Relaxed crystal structures

P4Se3 (Pnma), relaxed in r2SCAN+rVV10:
{"group": "Pnma", "cell": {"a": 10.881, "b": 9.818, "c": 13.938}, "sites": [["P", "4c", 0.0223, 0.25, -0.0004], ["P", "4c", 0.0929, 0.25, 0.2421], ["P", "4c", 0.2206, 0.25, 0.6789], ["P", "4c", 0.4635, 0.25, 0.9698], ["P", "8d", 0.068, 0.1365, 0.7507], ["P", "8d", 0.2392, 0.136, 0.1628], ["Se", "4c", 0.1706, 0.25, 0.5217], ["Se", "4c", 0.4286, 0.25, 0.3558], ["Se", "8d", 0.0618, 0.5739, 0.3669], ["Se", "8d", 0.1542, 0.0746, 0.0224]]}

GaAl5P6 (P31m), relaxed in r2SCAN+rVV10:
{"group": "P31m", "cell": {"a": 6.677, "c": 6.342}, "sites": [["Ga", "1a", 0, 0, 0], ["Al", "2b", "1/3", "2/3", -0.0011], ["Al", "3c", 0.3332, 0, 0.4987], ["P", "1a", 0, 0, 0.3736], ["P", "2b", "1/3", "2/3", 0.3732], ["P", "3c", 0.3326, 0, 0.8732]]}

Al6AsP5 (P31m), relaxed in r2SCAN+rVV10:
{"group": "P31m", "cell": {"a": 6.723, "c": 6.381}, "sites": [["Al", "1a", 0, 0, -0.008], ["Al", "2b", "1/3", "2/3", 0.0034], ["Al", "3c", 0.3413, 0, 0.5045], ["As", "1a", 0, 0, 0.3758], ["P", "2b", "1/3", "2/3", 0.3764], ["P", "3c", 0.3358, 0, 0.8769]]}

Al7P5Se3 (P3m1), relaxed in r2SCAN+rVV10:
{"group": "P3m1", "cell": {"a": 7.705, "c": 6.353}, "sites": [["Al", "3d", 0.8333, 0.1667, 0.008], ["Al", "3d", 0.1731, 0.8269, 0.4954], ["Al", "1c", "2/3", "1/3", 0.4971], ["P", "1b", "1/3", "2/3", 0.3613], ["P", "3d", 0.8348, 0.1652, 0.3804], ["P", "1c", "2/3", "1/3", 0.8747], ["Se", "3d", 0.1743, 0.8257, 0.8836]]}

Al13AsP10Se3 (P3), relaxed in r2SCAN+rVV10:
{"group": "P3", "cell": {"a": 10.237, "c": 6.354}, "sites": [["Al", "3d", 0.2883, 0.8569, 0.0051], ["Al", "3d", 0.7088, 0.1422, 0.004], ["Al", "3d", 0.1863, 0.2331, 0.4945], ["Al", "3d", 0.6209, 0.5251, 0.4994], ["Al", "1b", "1/3", "2/3", 0.5017], ["As", "1a", 0, 0, 0.3439], ["P", "3d", 0.2857, 0.8566, 0.378], ["P", "3d", 0.7119, 0.1411, 0.3772], ["P", "3d", 0.6238, 0.5275, 0.8751], ["P", "1b", "1/3", "2/3", 0.8765], ["Se", "3d", 0.1865, 0.2328, 0.8809]]}

Al13AsP10S3 (P3), relaxed in r2SCAN+rVV10:
{"group": "P3", "cell": {"a": 10.179, "c": 6.288}, "sites": [["Al", "3d", 0.2804, 0.8542, 0.002], ["Al", "3d", 0.7067, 0.137, 0.001], ["Al", "3d", 0.1866, 0.2326, 0.5074], ["Al", "3d", 0.6218, 0.5263, 0.497], ["Al", "1b", "1/3", "2/3", 0.4999], ["As", "1a", 0, 0, 0.3521], ["P", "3d", 0.2824, 0.8556, 0.3779], ["P", "3d", 0.7113, 0.1391, 0.3771], ["P", "3d", 0.6269, 0.5314, 0.8751], ["P", "1b", "1/3", "2/3", 0.8772], ["S", "3d", 0.1978, 0.2449, 0.8778]]}

Al13SbP10S3 (P3), relaxed in r2SCAN+rVV10:
{"group": "P3", "cell": {"a": 10.266, "c": 6.3}, "sites": [["Al", "3d", 0.2829, 0.8543, 0.0031], ["Al", "3d", 0.7029, 0.1365, 0.002], ["Al", "3d", 0.1963, 0.2457, 0.5083], ["Al", "3d", 0.6264, 0.5285, 0.4986], ["Al", "1b", "1/3", "2/3", 0.5006], ["Sb", "1a", 0, 0, 0.3284], ["P", "3d", 0.2872, 0.8567, 0.3786], ["P", "3d", 0.706, 0.1386, 0.3779], ["P", "3d", 0.6303, 0.5334, 0.8767], ["P", "1b", "1/3", "2/3", 0.8779], ["S", "3d", 0.205, 0.2544, 0.8766]]}

Li3AlP2 (Cmce), relaxed in r2SCAN+rVV10:
{"group": "Cmce", "cell": {"a": 11.469, "b": 11.694, "c": 5.793}, "sites": [["Li", "8d", 0.3841, 0, 0], ["Li", "16g", 0.1239, 0.2574, 0.0207], ["Al", "8d", 0.1316, 0, 0], ["P", "8e", 0.25, 0.116, 0.25], ["P", "8f", 0, 0.1182, 0.7875]]}

Al3AsP2 (P31m), relaxed in r2SCAN+rVV10:
{"group": "P31m", "cell": {"a": 6.762, "c": 6.419}, "sites": [["Al", "1a", 0, 0, 0.004], ["Al", "2b", "1/3", "2/3", -0.0073], ["Al", "3c", 0.3254, 0, 0.5061], ["P", "1a", 0, 0, 0.3754], ["As", "2b", "1/3", "2/3", 0.3749], ["P", "3c", 0.3309, 0, 0.8764]]}

Al14As3P11 (P3), relaxed in r2SCAN+rVV10:
{"group": "P3", "cell": {"a": 10.286, "c": 6.392}, "sites": [["Al", "1a", 0, 0, 0.003], ["Al", "3d", 0.286, 0.8567, 0.0032], ["Al", "3d", 0.715, 0.1423, -0.0086], ["Al", "3d", 0.1832, 0.2373, 0.504], ["Al", "3d", 0.6163, 0.5267, 0.5048], ["Al", "1b", "1/3", "2/3", 0.504], ["P", "1a", 0, 0, 0.3758], ["P", "3d", 0.2861, 0.8552, 0.376], ["As", "3d", 0.7166, 0.1414, 0.3744], ["P", "3d", 0.1879, 0.2379, 0.8761], ["P", "3d", 0.6182, 0.5247, 0.8757], ["P", "1b", "1/3", "2/3", 0.8773]]}

Al6AsP5 (Cm), relaxed in r2SCAN+rVV10:
{"group": "Cm", "cell": {"a": 6.736, "b": 11.675, "c": 6.736, "beta": 109.43}, "sites": [["Al", "2a", 0.128, 0, 0.384], ["Al", "4b", 0.1256, 0.3335, 0.3757], ["Al", "2a", 0.618, 0, 0.8733], ["Al", "4b", 0.1283, 0.1709, 0.8739], ["As", "2a", 0.0009, 0, 0.0009], ["P", "4b", 0.0007, 0.3337, 0.0014], ["P", "2a", 0.5009, 0, 0.5007], ["P", "4b", 0.0005, 0.1678, 0.5009]]}

Al6AsP5 (C2), relaxed in r2SCAN+rVV10:
{"group": "C2", "cell": {"a": 12.302, "b": 5.502, "c": 7.781, "beta": 108.43}, "sites": [["Al", "4c", 0.0005, 0.257, 0.2552], ["Al", "4c", 0.3329, 0.2534, 0.4169], ["Al", "4c", 0.3298, 0.2449, 0.9144], ["As", "2a", 0, 0.0011, 0], ["P", "2b", 0, 0.0016, 0.5], ["P", "4c", 0.3333, 0.0019, 0.1686], ["P", "4c", 0.3326, 0.0021, 0.6644]]}
